Relaxed structures: Fm-3m Al(100) on Pm-3m BaSnO3(100)

9 cells of Al(100) on 4 of BaSnO3(100), with [01-1] along [010]; the film is strained by −2.3% and −2.3% in the plane and +2.7% along its normal. The learned potential PET-MAD placed the film on the substrate, for up to three pairs of terminations. DFT then relaxed up to 6 Å on each side of the interface, with the rest of the substrate held and the rest of the film rigid, and the same atoms of each slab alone.

The interface (Al54Ba20O60Sn20), relaxed in r2SCAN+rVV10:
154
Lattice="8.2465 0 0 0 8.2465 0 0 0 44.8" pbc="T T F"
O 2.059 2.06 6.699
O 6.182 2.06 6.699
O 2.059 6.183 6.699
O 6.182 6.183 6.699
Ba 0.001 4.122 6.823
Ba 4.125 4.122 6.823
Ba 0.001 8.245 6.823
Ba 4.125 8.245 6.823
Sn 2.061 2.059 8.738
Sn 6.184 2.059 8.738
Sn 2.061 6.183 8.738
Sn 6.184 6.183 8.738
O 0 2.06 8.759
O 4.123 2.06 8.759
O 2.062 4.122 8.759
O 6.185 4.122 8.759
O 0 6.183 8.759
O 4.123 6.183 8.759
O 2.062 8.245 8.759
O 6.185 8.245 8.759
O 2.061 2.062 10.808
O 6.184 2.062 10.808
Ba 4.121 4.12 10.838
Ba 8.244 4.12 10.838
O 2.061 6.185 10.808
O 6.184 6.185 10.808
Ba 4.121 8.244 10.838
Ba 8.244 8.244 10.838
O 2.062 0 12.872
O 6.185 0 12.872
O 0 2.062 12.872
Sn 2.062 2.062 12.872
O 4.123 2.062 12.872
Sn 6.185 2.062 12.872
O 2.062 4.123 12.872
O 6.185 4.123 12.872
O 0 6.185 12.872
Sn 2.062 6.185 12.872
O 4.123 6.185 12.872
Sn 6.185 6.185 12.872
Ba 0 0 14.933
Ba 4.123 0 14.933
O 2.062 2.062 14.933
O 6.185 2.062 14.933
Ba 0 4.123 14.933
Ba 4.123 4.123 14.933
O 2.062 6.185 14.933
O 6.185 6.185 14.933
O 2.062 0 16.995
O 6.185 0 16.995
O 0 2.062 16.995
Sn 2.062 2.062 16.995
O 4.123 2.062 16.995
Sn 6.185 2.062 16.995
O 2.062 4.123 16.995
O 6.185 4.123 16.995
O 0 6.185 16.995
Sn 2.062 6.185 16.995
O 4.123 6.185 16.995
Sn 6.185 6.185 16.995
Ba 0 0 19.057
Ba 4.123 0 19.057
O 2.062 2.062 19.057
O 6.185 2.062 19.057
Ba 0 4.123 19.057
Ba 4.123 4.123 19.057
O 2.062 6.185 19.057
O 6.185 6.185 19.057
O 0.003 6.219 21.049
O 8.244 2.033 21.139
Sn 2.073 2.07 21.126
O 4.12 2.062 21.109
Sn 6.168 2.074 21.124
O 2.067 4.122 21.05
O 6.178 4.126 21.05
Sn 2.067 6.171 21.149
Sn 6.182 6.174 21.145
O 6.147 0.002 21.167
O 4.124 6.18 21.232
O 2.099 8.244 21.168
Ba 8.243 4.122 22.942
Ba 8.244 8.167 22.999
Ba 4.126 0.068 23.125
Ba 4.113 4.125 23.151
O 2.113 2.277 23.251
O 6.112 2.297 23.254
O 1.871 5.953 23.29
O 6.402 5.983 23.282
O 6.35 0.038 24.68
O 1.904 8.245 24.661
O 4.147 6.117 24.765
O 0.023 2.816 25.188
Sn 1.935 1.894 25.316
Sn 6.255 1.941 25.323
Sn 2.256 6.402 25.396
Sn 6.048 6.415 25.385
O 4.063 1.968 25.539
O 0.115 6.033 26.006
O 6.454 4.266 26.19
O 1.935 4.231 26.274
Al 0.069 4.207 26.367
Al 3.906 1.649 27.381
Al 0.232 6.96 27.669
Al 5.706 4.186 27.825
Al 2.973 4.253 27.775
Al 1.022 1.31 27.929
Al 6.478 1.374 27.99
Al 5.749 7.067 28.022
Al 3.009 7.256 27.973
Al 7.615 2.976 29.641
Al 7.301 5.602 29.725
Al 1.748 5.593 29.783
Al 4.501 5.594 29.849
Al 2.032 2.845 29.871
Al 4.718 2.838 29.878
Al 7.419 0.102 30.031
Al 4.586 0.179 29.951
Al 1.867 0.103 30.09
Al 0.512 4.234 31.818
Al 6.02 4.242 31.848
Al 0.505 1.532 31.917
Al 3.265 1.513 31.915
Al 6.031 1.526 31.882
Al 3.255 4.246 31.897
Al 0.503 6.955 31.909
Al 3.258 6.968 31.896
Al 5.99 6.966 31.855
Al 1.885 0.121 33.873
Al 4.634 0.121 33.873
Al 7.383 0.121 33.873
Al 1.885 2.87 33.873
Al 4.634 2.87 33.873
Al 7.383 2.87 33.873
Al 1.885 5.619 33.873
Al 4.634 5.619 33.873
Al 7.383 5.619 33.873
Al 0.508 1.495 35.928
Al 3.257 1.495 35.928
Al 6.006 1.495 35.928
Al 0.508 4.243 35.928
Al 3.257 4.243 35.928
Al 6.006 4.243 35.928
Al 0.508 6.992 35.928
Al 3.257 6.992 35.928
Al 6.006 6.992 35.928
Al 1.884 0.119 37.991
Al 4.633 0.119 37.991
Al 7.381 0.119 37.991
Al 1.884 2.868 37.991
Al 4.633 2.868 37.991
Al 7.381 2.868 37.991
Al 1.884 5.617 37.991
Al 4.633 5.617 37.991
Al 7.381 5.617 37.991

The strained slab of Fm-3m Al(100) alone (Al54), relaxed in r2SCAN+rVV10:
54
Lattice="8.2465 0 0 0 8.2465 0 0 0 24" pbc="T T F"
Al 0.526 1.491 7.072
Al 3.275 1.491 7.072
Al 6.023 1.491 7.072
Al 0.526 4.24 7.072
Al 3.275 4.24 7.072
Al 6.023 4.24 7.072
Al 0.526 6.989 7.072
Al 3.275 6.989 7.072
Al 6.023 6.989 7.072
Al 1.9 0.117 9.082
Al 4.649 0.117 9.082
Al 7.398 0.117 9.082
Al 1.9 2.866 9.082
Al 4.649 2.866 9.082
Al 7.398 2.866 9.082
Al 1.9 5.615 9.082
Al 4.649 5.615 9.082
Al 7.398 5.615 9.082
Al 0.526 1.491 11.017
Al 3.274 1.491 11.017
Al 6.023 1.491 11.017
Al 0.526 4.24 11.017
Al 3.274 4.24 11.017
Al 6.023 4.24 11.017
Al 0.526 6.989 11.017
Al 3.274 6.989 11.017
Al 6.023 6.989 11.017
Al 1.9 0.117 13.023
Al 4.649 0.117 13.023
Al 7.398 0.117 13.023
Al 1.9 2.866 13.023
Al 4.649 2.866 13.023
Al 7.398 2.866 13.023
Al 1.9 5.615 13.023
Al 4.649 5.615 13.023
Al 7.398 5.615 13.023
Al 0.523 1.49 15.077
Al 3.272 1.49 15.077
Al 6.021 1.49 15.077
Al 0.523 4.239 15.077
Al 3.272 4.239 15.077
Al 6.021 4.239 15.077
Al 0.523 6.988 15.077
Al 3.272 6.988 15.077
Al 6.021 6.988 15.077
Al 1.899 0.115 17.14
Al 4.647 0.115 17.14
Al 7.396 0.115 17.14
Al 1.899 2.863 17.14
Al 4.647 2.863 17.14
Al 7.396 2.863 17.14
Al 1.899 5.612 17.14
Al 4.647 5.612 17.14
Al 7.396 5.612 17.14

The interface (Al54Ba20O60Sn20), relaxed in r2SCAN+rVV10:
154
Lattice="8.2465 0 0 0 8.2465 0 0 0 44.8" pbc="T T F"
O 4.122 2.059 6.548
O 8.245 2.059 6.548
O 2.064 4.122 6.548
O 6.187 4.122 6.548
O 4.122 6.182 6.548
O 8.245 6.182 6.548
O 2.064 8.245 6.548
O 6.187 8.245 6.548
Sn 2.06 2.06 6.566
Sn 6.183 2.06 6.566
Sn 2.06 6.184 6.566
Sn 6.183 6.184 6.566
Ba 4.122 4.12 8.539
Ba 8.245 4.12 8.539
Ba 4.122 8.243 8.539
Ba 8.245 8.243 8.539
O 2.062 2.061 8.592
O 6.185 2.061 8.592
O 2.062 6.184 8.592
O 6.185 6.184 8.592
O 0.001 2.061 10.649
O 4.124 2.061 10.649
O 2.064 4.122 10.649
O 6.187 4.122 10.649
O 0.001 6.184 10.649
O 4.124 6.184 10.649
O 2.064 8.245 10.649
O 6.187 8.245 10.649
Sn 2.062 2.06 10.654
Sn 6.186 2.06 10.654
Sn 2.062 6.183 10.654
Sn 6.186 6.183 10.654
Ba 0 0 12.709
Ba 4.123 0 12.709
O 2.062 2.062 12.709
O 6.185 2.062 12.709
Ba 0 4.123 12.709
Ba 4.123 4.123 12.709
O 2.062 6.185 12.709
O 6.185 6.185 12.709
O 2.062 0 14.771
O 6.185 0 14.771
O 0 2.062 14.771
Sn 2.062 2.062 14.771
O 4.123 2.062 14.771
Sn 6.185 2.062 14.771
O 2.062 4.123 14.771
O 6.185 4.123 14.771
O 0 6.185 14.771
Sn 2.062 6.185 14.771
O 4.123 6.185 14.771
Sn 6.185 6.185 14.771
Ba 0 0 16.832
Ba 4.123 0 16.832
O 2.062 2.062 16.832
O 6.185 2.062 16.832
Ba 0 4.123 16.832
Ba 4.123 4.123 16.832
O 2.062 6.185 16.832
O 6.185 6.185 16.832
O 2.062 0 18.894
O 6.185 0 18.894
O 0 2.062 18.894
Sn 2.062 2.062 18.894
O 4.123 2.062 18.894
Sn 6.185 2.062 18.894
O 2.062 4.123 18.894
O 6.185 4.123 18.894
O 0 6.185 18.894
Sn 2.062 6.185 18.894
O 4.123 6.185 18.894
Sn 6.185 6.185 18.894
Ba 0 0 20.9
Ba 4.124 0 20.907
Ba 0 4.123 20.907
Ba 4.123 4.123 20.886
O 2.04 2.04 20.978
O 6.208 2.039 20.978
O 2.04 6.207 20.978
O 6.207 6.208 20.978
O 4.124 2.036 23.03
Sn 2.056 2.055 23.034
Sn 6.193 2.056 23.034
O 2.036 4.124 23.032
O 6.212 4.124 23.029
Sn 2.055 6.193 23.034
O 4.124 6.212 23.031
Sn 6.193 6.192 23.034
O 2.048 0.001 23.154
O 6.201 0 23.157
O 0.001 2.047 23.156
O 0.001 6.201 23.155
Ba 4.123 4.124 24.782
Ba 4.127 0 25.014
Ba 8.245 0.002 25.047
Ba 0.003 4.123 25.014
O 2.128 2.123 25.213
O 6.122 2.129 25.213
O 2.125 6.125 25.213
O 6.124 6.119 25.213
Al 2.277 2.262 27.018
Al 5.977 2.28 27.018
Al 2.272 5.986 27.017
Al 5.982 5.967 27.018
Al 4.126 4.125 28.073
Al 0.01 2.783 28.341
Al 0.01 5.45 28.343
Al 2.822 8.245 28.344
Al 5.49 8.246 28.339
Al 0.036 8.239 28.361
Al 4.149 2.04 29.878
Al 2.052 4.119 29.89
Al 6.216 4.119 29.872
Al 4.149 6.204 29.884
Al 1.438 1.407 30.26
Al 6.863 1.405 30.263
Al 1.438 6.829 30.26
Al 6.862 6.831 30.263
Al 0.029 2.789 32.196
Al 2.791 2.756 32.218
Al 5.514 2.756 32.216
Al 0.029 5.446 32.195
Al 2.79 5.48 32.219
Al 5.514 5.479 32.217
Al 0.03 8.241 32.218
Al 2.825 8.241 32.193
Al 5.481 8.241 32.198
Al 1.403 1.369 34.196
Al 4.152 1.369 34.196
Al 6.901 1.369 34.196
Al 1.403 4.118 34.196
Al 4.152 4.118 34.196
Al 6.901 4.118 34.196
Al 1.403 6.867 34.196
Al 4.152 6.867 34.196
Al 6.901 6.867 34.196
Al 0.027 2.742 36.25
Al 2.776 2.742 36.25
Al 5.524 2.742 36.25
Al 0.027 5.491 36.25
Al 2.776 5.491 36.25
Al 5.524 5.491 36.25
Al 0.027 8.24 36.25
Al 2.776 8.24 36.25
Al 5.524 8.24 36.25
Al 1.402 1.366 38.314
Al 4.151 1.366 38.314
Al 6.9 1.366 38.314
Al 1.402 4.115 38.314
Al 4.151 4.115 38.314
Al 6.9 4.115 38.314
Al 1.402 6.864 38.314
Al 4.151 6.864 38.314
Al 6.9 6.864 38.314
